Relaxed structures from a DFT study of the gas-phase ligand exchange Ta(CH3O)5 + BH3 → TaH(CH3O)4 + BH2OCH3

They can include metastable forms and fragments. Learned potentials proposed many of the starting structures.

An intermediate (1 B, 5 C, 18 H, 5 O and 1 Ta atoms, singlet), relaxed in ωB97X-D3(BJ):
30
pbc="F F F"
Ta 0.277 0.41 0.031
C -0.944 3.241 -0.013
H -0.855 3.227 1.087
H -2.012 3.278 -0.285
H -0.451 4.147 -0.401
O -0.342 2.101 -0.575
C 3.151 0.12 -1.015
H 2.697 -0.313 -1.922
H 3.666 1.058 -1.283
H 3.895 -0.584 -0.608
O 2.166 0.381 -0.041
C -0.501 0.662 3.109
H 0.041 1.249 3.869
H -0.422 -0.409 3.357
H -1.566 0.947 3.129
O 0.051 0.908 1.845
C 0.545 -2.717 0.21
H 1.63 -2.661 0.376
H 0.138 -3.6 0.725
H 0.335 -2.787 -0.868
O -0.052 -1.546 0.757
C -0.849 -0.417 -2.77
H -1.678 -1.093 -2.499
H -1.264 0.581 -2.994
H -0.354 -0.807 -3.675
O 0.078 -0.33 -1.72
B -1.567 -1.372 0.599
H -1.996 -2.075 -0.286
H -1.685 -0.158 0.2
H -2.133 -1.442 1.662
